Relaxed point defects in LaRh2P2 (I4/mmm)

Each is one defect in a periodic cell, named by the atoms that it adds and removes. Nearby atoms may have rearranged, and its site needn't be the most stable one. Unless it was free, the lattice is the bulk crystal's, which may come from another functional.

One interstitial H atom (HLa8P16Rh16), relaxed in r2SCAN with the lattice free:
41
Lattice="8.2321 0 0 4.1161 4.1216 -9.9227 16.4643 16.4873 -19.8452" pbc="T T T"
La 18.508 18.529 -24.824
La 22.624 18.51 -24.819
P 20.561 16.485 -23.647
P 24.688 16.485 -23.647
Rh 18.508 16.485 -22.332
Rh 22.624 16.485 -22.269
P 14.392 14.31 -21.095
P 18.508 14.409 -21.05
H 22.624 16.464 -20.631
P 18.508 14.428 -18.672
P 22.624 14.435 -18.66
Rh 14.392 12.364 -17.425
Rh 18.508 12.364 -17.401
Rh 16.447 14.425 -17.38
Rh 20.569 14.425 -17.38
P 16.445 12.363 -16.093
P 20.571 12.363 -16.093
La 14.392 10.319 -14.901
La 18.508 10.339 -14.896
P 12.348 8.241 -13.743
P 16.437 8.241 -13.743
Rh 10.276 8.24 -12.509
Rh 14.392 8.241 -12.461
Rh 12.327 10.309 -12.414
Rh 16.457 10.309 -12.414
P 10.276 6.292 -11.168
P 14.392 6.196 -11.127
La 4.163 4.12 -9.912
La 8.157 4.12 -9.912
La 12.344 8.242 -9.948
La 16.441 8.242 -9.948
P 10.276 6.17 -8.741
P 14.392 6.178 -8.75
Rh 8.221 6.18 -7.458
Rh 12.331 6.18 -7.458
Rh 6.16 4.12 -7.385
Rh 10.276 4.12 -7.428
P 8.22 4.12 -6.157
P 12.332 4.12 -6.157
Rh 4.109 2.052 -2.491
Rh 8.211 2.052 -2.491
